Relaxed structures: Pnma PdSi(101) on Cmcm Nb2B3(010)

3 cells of PdSi(101) on 8 of Nb2B3(010), with [1-1-1] along [10-1]; the film is strained by +1.2% and −4.2% in the plane and +1.6% along its normal. The learned potential PET-MAD placed the film on the substrate, for up to three pairs of terminations. DFT then relaxed up to 6 Å on each side of the interface, with the rest of the substrate held and the rest of the film rigid, and the same atoms of each slab alone.

The interface (96 B, 64 Nb, 36 Pd and 36 Si atoms), relaxed in r2SCAN+rVV10:
232
Lattice="-6.2466 6.6035 0 -9.3698 -3.3017 0 0 0 44.8" pbc="T T F"
Nb -8.588 -1.652 7.194
Nb -5.465 -1.652 7.194
Nb -11.711 1.65 7.194
Nb -8.588 1.65 7.194
Nb -5.465 1.65 7.194
Nb -2.341 1.65 7.194
Nb -8.588 4.951 7.194
Nb -5.465 4.951 7.194
B -10.15 -0.005 7.892
B -7.026 -0.005 7.892
B -3.903 -0.005 7.892
B -0.78 -0.005 7.892
B -13.273 3.297 7.892
B -10.15 3.297 7.892
B -7.026 3.297 7.892
B -3.903 3.297 7.892
B -11.712 -0.002 8.833
B -8.588 -0.002 8.833
B -5.465 -0.002 8.833
B -2.342 -0.002 8.833
B -14.835 3.3 8.833
B -11.712 3.3 8.833
B -8.588 3.3 8.833
B -5.465 3.3 8.833
Nb -10.151 -1.653 9.75
Nb -7.028 -1.653 9.75
Nb -13.275 1.649 9.75
Nb -10.151 1.649 9.75
Nb -7.028 1.649 9.75
Nb -3.905 1.649 9.75
Nb -10.151 4.951 9.75
Nb -7.028 4.951 9.75
B -11.713 -0.002 10.631
B -8.59 -0.002 10.631
B -5.467 -0.002 10.631
B -2.343 -0.002 10.631
B -14.836 3.3 10.631
B -11.713 3.3 10.631
B -8.59 3.3 10.631
B -5.467 3.3 10.631
B -10.152 -0.001 11.528
B -7.028 -0.001 11.528
B -3.905 -0.002 11.528
B -0.782 -0.002 11.528
B -13.275 3.3 11.528
B -10.152 3.3 11.528
B -7.028 3.3 11.528
B -3.905 3.3 11.528
Nb -8.589 -1.651 12.403
Nb -5.466 -1.651 12.403
Nb -11.712 1.651 12.403
Nb -8.589 1.651 12.403
Nb -5.466 1.651 12.403
Nb -2.342 1.651 12.403
Nb -8.589 4.953 12.403
Nb -5.466 4.953 12.403
B -10.151 0 13.314
B -7.027 0 13.314
B -3.904 0 13.314
B -0.781 0 13.314
B -13.274 3.302 13.314
B -10.151 3.302 13.314
B -7.027 3.302 13.314
B -3.904 3.302 13.314
B -11.712 0 14.277
B -8.589 0 14.277
B -5.466 0 14.277
B -2.342 0 14.277
B -14.836 3.302 14.277
B -11.712 3.302 14.277
B -8.589 3.302 14.277
B -5.466 3.302 14.277
Nb -10.151 -1.651 15.004
Nb -7.027 -1.651 15.004
Nb -13.274 1.651 15.004
Nb -10.151 1.651 15.004
Nb -7.027 1.651 15.004
Nb -3.904 1.651 15.004
Nb -10.151 4.953 15.004
Nb -7.027 4.953 15.004
Nb -11.712 0 16.854
Nb -8.589 0 16.854
Nb -5.466 0 16.854
Nb -2.342 0 16.854
Nb -14.836 3.302 16.854
Nb -11.712 3.302 16.854
Nb -8.589 3.302 16.854
Nb -5.466 3.302 16.854
B -10.151 -1.651 17.581
B -7.027 -1.651 17.581
B -13.274 1.651 17.581
B -10.151 1.651 17.581
B -7.027 1.651 17.581
B -3.904 1.651 17.581
B -10.151 4.953 17.581
B -7.027 4.953 17.581
B -8.589 -1.651 18.544
B -5.466 -1.651 18.544
B -11.712 1.651 18.544
B -8.589 1.651 18.544
B -5.466 1.651 18.544
B -2.342 1.651 18.544
B -8.589 4.953 18.544
B -5.466 4.953 18.544
Nb -10.151 0 19.455
Nb -7.027 0 19.455
Nb -3.904 0 19.455
Nb -0.781 0 19.455
Nb -13.274 3.302 19.455
Nb -10.151 3.302 19.455
Nb -7.027 3.302 19.455
Nb -3.904 3.302 19.455
B -5.466 1.648 20.349
B -8.587 -1.651 20.35
B -5.467 -1.657 20.358
B -11.711 1.655 20.356
B -8.594 1.651 20.357
B -2.341 1.654 20.354
B -8.59 4.951 20.35
B -5.461 4.954 20.355
B -10.148 -1.657 21.237
B -7.026 -1.648 21.245
B -3.902 1.646 21.234
B -13.267 1.651 21.249
B -7.028 1.651 21.236
B -10.153 4.949 21.242
B -7.025 4.949 21.235
B -10.154 1.654 21.252
Nb -11.71 0.01 22.138
Nb -8.598 -0.006 22.137
Nb -5.467 -0.007 22.132
Nb -2.34 -0.004 22.128
Nb -14.822 3.301 22.136
Nb -8.597 3.304 22.136
Nb -5.455 3.299 22.13
Nb -11.713 3.295 22.159
B -7.045 1.638 23.043
B -3.892 1.647 23.049
B -7.007 4.965 23.047
B -10.14 -1.663 23.063
B -7.033 -1.652 23.091
B -10.169 1.645 23.119
B -13.257 1.662 23.113
B -10.162 4.946 23.071
B -5.474 1.641 23.944
B -2.323 1.626 23.933
B -8.578 4.966 23.948
B -8.588 -1.654 23.966
B -5.483 -1.634 23.976
B -11.712 1.659 24.015
B -8.617 1.661 23.955
B -5.44 4.939 23.956
Nb -7.105 0.034 24.737
Nb -3.897 0.008 24.698
Nb -0.706 -0.013 24.736
Nb -7.03 3.298 24.683
Nb -10.17 -0.054 24.794
Nb -3.857 3.241 24.761
Nb -13.287 3.318 24.838
Nb -10.171 3.359 24.819
Si -5.588 1.608 26.138
Si -8.474 5.016 26.124
Pd -8.528 -1.657 26.805
Pd -11.595 1.671 26.811
Pd -5.478 -0.733 26.928
Pd -2.208 0.687 26.982
Si -9.226 0.689 27.131
Pd -8.25 2.898 27.148
Pd -5.542 3.851 27.058
Si -3.258 2.836 27.274
Si -13.859 2.728 27.521
Si -10.563 3.794 27.551
Si -9.852 -2.695 28.563
Si -6.864 -1.605 28.601
Si -3.68 -0.478 28.552
Si -11.155 0.665 29.094
Si -8.016 1.759 29.182
Si -5.068 2.843 29.176
Pd -8.977 -0.473 29.447
Pd -2.812 1.765 29.444
Pd -12.1 2.861 29.424
Pd -5.87 0.605 29.494
Pd -5.871 5.121 29.5
Pd -9.08 3.988 29.57
Pd -9.912 -2.617 31.039
Pd -13.006 0.635 31.037
Pd -9.916 1.721 31.044
Pd -6.784 2.857 31.046
Pd -6.797 -1.553 31.065
Pd -3.652 -0.413 31.067
Si -13.944 2.833 31.288
Si -10.834 3.96 31.288
Si -7.691 5.073 31.29
Si -8.992 -0.443 31.891
Si -5.869 0.658 31.891
Si -2.746 1.758 31.891
Si -11.318 0.786 32.805
Si -8.195 1.887 32.805
Si -5.072 2.987 32.805
Si -12.603 4.086 33.352
Si -9.48 5.186 33.352
Si -6.357 6.287 33.352
Pd -10.399 -1.394 33.638
Pd -7.276 -0.294 33.638
Pd -4.152 0.807 33.638
Pd -13.518 1.874 33.626
Pd -10.395 2.975 33.626
Pd -7.272 4.075 33.626
Pd -8.202 -2.506 35.167
Pd -5.079 -1.405 35.167
Pd -1.956 -0.305 35.167
Pd -11.302 0.811 35.201
Pd -8.179 1.911 35.201
Pd -5.055 3.012 35.201
Si -9.129 -0.261 35.557
Si -6.005 0.839 35.557
Si -2.882 1.94 35.557
Si -13.554 1.968 36.101
Si -10.431 3.069 36.101
Si -7.308 4.169 36.101
Si -12.776 4.266 37.09
Si -9.653 5.366 37.09
Si -6.53 6.467 37.09
Si -10.883 -0.098 37.613
Si -7.759 1.002 37.613
Si -4.636 2.103 37.613
Pd -8.715 -1.228 37.686
Pd -5.592 -0.128 37.686
Pd -2.469 0.973 37.686
Pd -11.842 2.089 37.699
Pd -8.719 3.189 37.699
Pd -5.596 4.29 37.699

The strained slab of Pnma PdSi(101) alone (36 Pd and 36 Si atoms), relaxed in r2SCAN+rVV10:
72
Lattice="-6.2466 6.6035 0 -9.3698 -3.3017 0 0 0 24" pbc="T T F"
Pd -8.442 -1.73 6.642
Pd -5.321 -0.629 6.642
Pd -2.196 0.471 6.642
Pd -11.562 1.564 6.63
Pd -8.443 2.664 6.631
Pd -5.318 3.765 6.63
Si -9.408 0.445 6.689
Si -6.287 1.547 6.691
Si -3.162 2.648 6.69
Si -13.756 2.69 7.192
Si -10.634 3.791 7.19
Si -7.511 4.891 7.192
Si -9.848 -2.728 8.221
Si -6.725 -1.628 8.222
Si -3.602 -0.526 8.221
Si -11.152 0.61 8.768
Si -8.03 1.71 8.769
Si -4.905 2.81 8.768
Pd -8.983 -0.463 9.142
Pd -5.858 0.638 9.142
Pd -2.735 1.739 9.142
Pd -12.082 2.84 9.149
Pd -8.96 3.941 9.149
Pd -5.836 5.041 9.149
Pd -9.88 -2.637 10.711
Pd -6.758 -1.536 10.711
Pd -3.634 -0.436 10.711
Pd -13.006 0.63 10.71
Pd -9.883 1.731 10.71
Pd -6.76 2.831 10.71
Si -13.919 2.847 10.951
Si -10.796 3.948 10.952
Si -7.672 5.049 10.951
Si -8.969 -0.446 11.546
Si -5.845 0.654 11.546
Si -2.722 1.755 11.546
Si -11.294 0.783 12.46
Si -8.171 1.884 12.46
Si -5.048 2.984 12.46
Si -12.579 4.082 13.007
Si -9.456 5.183 13.007
Si -6.333 6.284 13.007
Pd -10.375 -1.398 13.293
Pd -7.252 -0.297 13.293
Pd -4.129 0.803 13.293
Pd -13.495 1.871 13.281
Pd -10.371 2.972 13.281
Pd -7.248 4.072 13.281
Pd -8.178 -2.509 14.822
Pd -5.055 -1.409 14.822
Pd -1.932 -0.308 14.822
Pd -11.278 0.807 14.857
Pd -8.155 1.908 14.857
Pd -5.032 3.008 14.857
Si -9.105 -0.265 15.212
Si -5.982 0.836 15.212
Si -2.858 1.936 15.212
Si -13.53 1.965 15.756
Si -10.407 3.065 15.756
Si -7.284 4.166 15.756
Si -12.752 4.262 16.745
Si -9.629 5.363 16.745
Si -6.506 6.463 16.745
Pd -8.692 -1.232 17.341
Si -10.859 -0.102 17.268
Pd -5.568 -0.131 17.341
Si -7.735 0.999 17.268
Pd -2.445 0.969 17.341
Si -4.612 2.099 17.268
Pd -11.818 2.085 17.354
Pd -8.695 3.186 17.354
Pd -5.572 4.287 17.354
